Relaxed structures from a DFT study of gaseous RhHCl2; name: dichlorohydridorhodium

They can include metastable forms and fragments. An ion may have rearranged or come apart. Learned potentials proposed many of the starting structures.

The cation of RhHCl2 (2 Cl, 1 H and 1 Rh atoms, charge +1, quartet), relaxed in ωB97X-D3(BJ):
4
pbc="F F F"
Rh -0.525 -0.003 0.669
H 0.903 0.201 -1.988
Cl 1.167 0.853 -0.906
Cl -1.545 -1.051 2.225

The anion of RhHCl2 (2 Cl, 1 H and 1 Rh atoms, charge -1, doublet), relaxed in ωB97X-D3(BJ):
4
pbc="F F F"
Rh -0.148 -0.119 0.248
H 0.565 0.448 -0.947
Cl 1.496 0.554 1.707
Cl -1.913 -0.883 -1.009
